Relaxed structures: P-421m BaSe3(100) on P63mc CdS(11-20)

5 cells of BaSe3(100) on 3 of CdS(11-20), with [010] along [1-100]; the film is strained by −1.7% and −4.1% in the plane and +2.8% along its normal. The learned potential PET-MAD placed the film on the substrate, for up to three pairs of terminations. DFT then relaxed up to 6 Å on each side of the interface, with the rest of the substrate held and the rest of the film rigid, and the same atoms of each slab alone.

The interface (35 Ba, 54 Cd, 54 S and 105 Se atoms), relaxed in r2SCAN+rVV10:
248
Lattice="0 7.1867 0 -20.2823 0 0 0 0 57.6" pbc="T T F"
S -19.54 2.268 7.017
S -12.779 2.268 7.017
S -6.018 2.268 7.017
S -16.159 4.918 7.022
S -9.399 4.918 7.022
S -2.638 4.918 7.022
Cd -17.235 2.802 7.636
Cd -10.474 2.802 7.636
Cd -3.713 2.802 7.636
Cd -13.854 4.382 7.636
Cd -7.093 4.382 7.636
Cd -0.332 4.382 7.636
Cd -13.53 1.165 9.139
Cd -6.769 1.165 9.139
Cd -0.008 1.165 9.139
Cd -16.911 6.02 9.142
Cd -10.15 6.02 9.142
Cd -3.39 6.02 9.142
S -16.096 1.238 9.239
S -9.335 1.238 9.239
S -2.574 1.238 9.239
S -19.477 5.948 9.239
S -12.716 5.948 9.239
S -5.955 5.948 9.239
S -19.473 2.373 11.26
Cd -16.926 2.417 11.332
S -12.713 2.373 11.26
Cd -10.165 2.417 11.332
S -5.952 2.373 11.26
Cd -3.404 2.417 11.332
S -16.093 4.813 11.262
Cd -13.544 4.767 11.332
S -9.332 4.813 11.262
Cd -6.784 4.767 11.332
S -2.571 4.813 11.262
Cd -0.023 4.767 11.332
Cd -20.28 1.198 13.358
S -16.059 1.198 13.358
Cd -13.519 1.198 13.358
S -9.299 1.198 13.358
Cd -6.758 1.198 13.358
S -2.538 1.198 13.358
S -19.44 5.989 13.358
Cd -16.899 5.989 13.358
S -12.679 5.989 13.358
Cd -10.138 5.989 13.358
S -5.918 5.989 13.358
Cd -3.378 5.989 13.358
S -19.44 2.396 15.432
Cd -16.899 2.396 15.432
S -12.679 2.396 15.432
Cd -10.138 2.396 15.432
S -5.918 2.396 15.432
Cd -3.378 2.396 15.432
Cd -20.28 4.791 15.432
S -16.059 4.791 15.432
Cd -13.519 4.791 15.432
S -9.299 4.791 15.432
Cd -6.758 4.791 15.432
S -2.538 4.791 15.432
Cd -20.28 1.198 17.507
S -16.059 1.198 17.507
Cd -13.519 1.198 17.507
S -9.299 1.198 17.507
Cd -6.758 1.198 17.507
S -2.538 1.198 17.507
S -19.44 5.989 17.507
Cd -16.899 5.989 17.507
S -12.679 5.989 17.507
Cd -10.138 5.989 17.507
S -5.918 5.989 17.507
Cd -3.378 5.989 17.507
Cd -3.535 2.441 19.442
Cd -16.857 2.413 19.539
Cd -10.173 2.391 19.544
S -19.402 2.47 19.517
Cd -6.916 4.876 19.544
S -12.722 2.451 19.588
S -6.037 2.502 19.578
S -2.551 4.75 19.572
S -16.064 4.804 19.631
Cd -0.02 4.834 19.59
Cd -13.5 4.872 19.63
S -9.432 4.809 19.667
S -2.618 0.96 21.29
S -5.947 6.258 21.43
S -16.088 1.007 21.525
S -9.261 1.05 21.519
Cd -0.143 1.299 21.49
S -19.474 6.134 21.63
S -12.657 6.188 21.649
Cd -13.58 1.392 21.748
Cd -3.485 5.773 21.721
Cd -6.764 1.478 21.817
Cd -16.955 5.805 21.831
Cd -10.124 5.854 21.968
Cd -17.423 2.322 23.12
Cd -3.364 2.276 23.197
Cd -10.4 2.408 23.235
Cd -0.332 5.008 23.512
Cd -6.763 5.143 23.5
S -19.843 2.609 23.565
Cd -13.877 5.144 23.577
S -12.815 2.807 23.71
S -5.807 2.797 23.771
S -16.307 4.426 23.849
S -2.742 4.6 23.812
S -9.197 4.487 23.889
Se -2.021 0.587 25.101
Se -6.039 0.005 25.207
Se -17.584 0.295 25.208
Se -14.072 0.25 25.203
Se -9.895 0.39 25.196
Se -19.354 6.271 26.242
Ba -7.862 2.636 26.451
Ba -20.038 2.424 26.65
Se -11.371 6.252 26.575
Se -3.349 6.427 26.627
Ba -11.943 2.507 26.741
Ba -15.942 2.783 26.685
Ba -3.876 2.817 26.672
Se -7.404 6.103 26.792
Se -15.417 6.245 26.782
Se -1.789 5.025 27.826
Se -18.25 4.869 27.865
Se -10.036 4.841 27.998
Se -5.971 4.764 28.134
Se -13.924 4.85 28.06
Se -13.993 1.248 28.939
Se -5.88 1.247 28.876
Se -17.967 1.258 28.893
Se -9.851 1.265 28.903
Se -1.822 1.299 28.892
Se -16.656 2.639 30.341
Se -4.532 2.606 30.316
Se -0.449 2.627 30.337
Ba -20.114 6.219 30.328
Ba -16.026 6.187 30.319
Ba -11.95 6.215 30.33
Ba -7.932 6.202 30.345
Ba -3.866 6.211 30.298
Se -12.611 2.594 30.366
Se -8.536 2.624 30.357
Se -18.024 3.98 31.759
Se -13.968 3.98 31.759
Se -9.912 3.98 31.759
Se -5.855 3.98 31.759
Se -1.799 3.98 31.759
Se -18.066 0.383 32.634
Se -14.01 0.383 32.634
Se -9.954 0.383 32.634
Se -5.897 0.383 32.634
Se -1.841 0.383 32.634
Ba -20.071 2.609 34.077
Ba -16.014 2.609 34.077
Ba -11.958 2.609 34.077
Ba -7.901 2.609 34.077
Ba -3.845 2.609 34.077
Se -19.384 6.203 34.074
Se -15.327 6.203 34.074
Se -11.271 6.203 34.074
Se -7.214 6.203 34.074
Se -3.158 6.203 34.074
Se -18.068 4.834 35.513
Se -14.012 4.834 35.513
Se -9.956 4.834 35.513
Se -5.899 4.834 35.513
Se -1.843 4.834 35.513
Se -18.023 1.242 36.395
Se -13.967 1.242 36.395
Se -9.91 1.242 36.395
Se -5.854 1.242 36.395
Se -1.797 1.242 36.395
Se -16.707 2.609 37.838
Se -12.65 2.609 37.838
Se -8.594 2.609 37.838
Se -4.537 2.609 37.838
Se -0.481 2.609 37.838
Ba -20.079 6.202 37.831
Ba -16.023 6.202 37.831
Ba -11.966 6.202 37.831
Ba -7.91 6.202 37.831
Ba -3.853 6.202 37.831
Se -18.024 3.98 39.273
Se -13.968 3.98 39.273
Se -9.912 3.98 39.273
Se -5.855 3.98 39.273
Se -1.799 3.98 39.273
Se -18.066 0.383 40.148
Se -14.01 0.383 40.148
Se -9.954 0.383 40.148
Se -5.897 0.383 40.148
Se -1.841 0.383 40.148
Ba -20.071 2.609 41.591
Ba -16.014 2.609 41.591
Ba -11.958 2.609 41.591
Ba -7.901 2.609 41.591
Ba -3.845 2.609 41.591
Se -19.384 6.203 41.588
Se -15.327 6.203 41.588
Se -11.271 6.203 41.588
Se -7.214 6.203 41.588
Se -3.158 6.203 41.588
Se -18.068 4.834 43.027
Se -14.012 4.834 43.027
Se -9.956 4.834 43.027
Se -5.899 4.834 43.027
Se -1.843 4.834 43.027
Se -18.023 1.242 43.909
Se -13.967 1.242 43.909
Se -9.91 1.242 43.909
Se -5.854 1.242 43.909
Se -1.797 1.242 43.909
Se -16.677 2.624 45.298
Se -12.621 2.624 45.298
Se -8.564 2.624 45.298
Se -4.508 2.624 45.298
Se -0.452 2.624 45.298
Ba -20.082 6.243 45.359
Ba -16.026 6.243 45.359
Ba -11.969 6.243 45.359
Ba -7.913 6.243 45.359
Ba -3.856 6.243 45.359
Se -18.017 4.006 46.712
Se -13.961 4.006 46.712
Se -9.904 4.006 46.712
Se -5.848 4.006 46.712
Se -1.791 4.006 46.712
Se -18.082 0.255 47.804
Se -14.026 0.255 47.804
Se -9.969 0.255 47.804
Se -5.913 0.255 47.804
Se -1.856 0.255 47.804
Ba -20.056 2.66 48.862
Ba -16 2.66 48.862
Ba -11.943 2.66 48.862
Ba -7.887 2.66 48.862
Ba -3.83 2.66 48.862
Se -19.417 6.007 49.259
Se -15.361 6.007 49.259
Se -11.304 6.007 49.259
Se -7.248 6.007 49.259
Se -3.192 6.007 49.259
Se -18.045 4.622 50.587
Se -13.989 4.622 50.587
Se -9.932 4.622 50.587
Se -5.876 4.622 50.587
Se -1.819 4.622 50.587

The strained slab of P-421m BaSe3(100) alone (35 Ba and 105 Se atoms), relaxed in r2SCAN+rVV10:
140
Lattice="0 7.1867 0 -20.2823 0 0 0 0 40.32" pbc="T T F"
Se -18.038 0.596 7.423
Se -13.983 0.595 7.424
Se -9.926 0.596 7.423
Se -5.87 0.597 7.423
Se -1.813 0.596 7.423
Se -19.436 6.428 8.761
Se -15.381 6.428 8.762
Se -11.324 6.429 8.761
Se -7.268 6.429 8.762
Se -3.212 6.429 8.761
Ba -20.046 2.595 9.12
Ba -15.99 2.595 9.12
Ba -11.934 2.595 9.12
Ba -7.877 2.596 9.121
Ba -3.821 2.596 9.12
Se -18.082 4.993 10.203
Se -14.025 4.994 10.202
Se -9.969 4.994 10.202
Se -5.912 4.994 10.203
Se -1.856 4.994 10.202
Se -18.009 1.266 11.283
Se -13.953 1.266 11.283
Se -9.896 1.267 11.283
Se -5.84 1.267 11.283
Se -1.784 1.267 11.282
Ba -20.087 6.186 12.613
Ba -16.031 6.186 12.614
Ba -11.974 6.186 12.614
Ba -7.918 6.186 12.614
Ba -3.861 6.186 12.614
Se -16.661 2.631 12.705
Se -12.604 2.631 12.705
Se -8.548 2.631 12.705
Se -4.492 2.631 12.705
Se -0.435 2.631 12.705
Se -18.027 3.997 14.091
Se -13.97 3.997 14.091
Se -9.914 3.997 14.091
Se -5.857 3.997 14.091
Se -1.801 3.997 14.091
Se -18.069 0.401 14.967
Se -14.012 0.401 14.967
Se -9.956 0.401 14.967
Se -5.899 0.401 14.967
Se -1.843 0.401 14.967
Ba -20.073 2.626 16.41
Ba -16.017 2.626 16.41
Ba -11.96 2.626 16.41
Ba -7.904 2.626 16.41
Ba -3.847 2.626 16.41
Se -19.386 6.22 16.407
Se -15.329 6.22 16.407
Se -11.273 6.22 16.407
Se -7.216 6.22 16.407
Se -3.16 6.22 16.407
Se -18.071 4.851 17.846
Se -14.014 4.851 17.846
Se -9.958 4.851 17.846
Se -5.901 4.851 17.846
Se -1.845 4.851 17.846
Se -18.025 1.26 18.728
Se -13.969 1.26 18.728
Se -9.912 1.26 18.728
Se -5.856 1.26 18.728
Se -1.8 1.26 18.728
Se -16.709 2.627 20.171
Se -12.653 2.627 20.171
Se -8.596 2.627 20.171
Se -4.54 2.627 20.171
Se -0.483 2.627 20.171
Ba -20.081 6.219 20.164
Ba -16.025 6.219 20.164
Ba -11.969 6.219 20.164
Ba -7.912 6.219 20.164
Ba -3.856 6.219 20.164
Se -18.027 3.997 21.606
Se -13.97 3.997 21.606
Se -9.914 3.997 21.606
Se -5.857 3.997 21.606
Se -1.801 3.997 21.606
Se -18.069 0.401 22.481
Se -14.012 0.401 22.481
Se -9.956 0.401 22.481
Se -5.899 0.401 22.481
Se -1.843 0.401 22.481
Ba -20.073 2.626 23.924
Ba -16.017 2.626 23.924
Ba -11.96 2.626 23.924
Ba -7.904 2.626 23.924
Ba -3.847 2.626 23.924
Se -19.386 6.22 23.921
Se -15.329 6.22 23.921
Se -11.273 6.22 23.921
Se -7.216 6.22 23.921
Se -3.16 6.22 23.921
Se -18.071 4.851 25.36
Se -14.014 4.851 25.36
Se -9.958 4.851 25.36
Se -5.901 4.851 25.36
Se -1.845 4.851 25.36
Se -18.025 1.26 26.242
Se -13.969 1.26 26.242
Se -9.912 1.26 26.242
Se -5.856 1.26 26.242
Se -1.8 1.26 26.242
Se -16.68 2.641 27.631
Se -12.623 2.641 27.631
Se -8.567 2.641 27.631
Se -4.51 2.641 27.631
Se -0.454 2.641 27.631
Ba -20.084 6.261 27.692
Ba -16.028 6.261 27.692
Ba -11.971 6.261 27.692
Ba -7.915 6.261 27.692
Ba -3.858 6.261 27.692
Se -18.019 4.024 29.045
Se -13.963 4.024 29.045
Se -9.906 4.024 29.045
Se -5.85 4.024 29.045
Se -1.794 4.024 29.045
Se -18.084 0.272 30.137
Se -14.028 0.272 30.137
Se -9.972 0.272 30.137
Se -5.915 0.272 30.137
Se -1.859 0.272 30.137
Ba -20.059 2.677 31.195
Ba -16.002 2.677 31.195
Ba -11.946 2.677 31.195
Ba -7.889 2.677 31.195
Ba -3.833 2.677 31.195
Se -19.42 6.024 31.592
Se -15.363 6.024 31.592
Se -11.307 6.024 31.592
Se -7.25 6.024 31.592
Se -3.194 6.024 31.592
Se -18.047 4.639 32.92
Se -13.991 4.639 32.92
Se -9.934 4.639 32.92
Se -5.878 4.639 32.92
Se -1.821 4.639 32.92
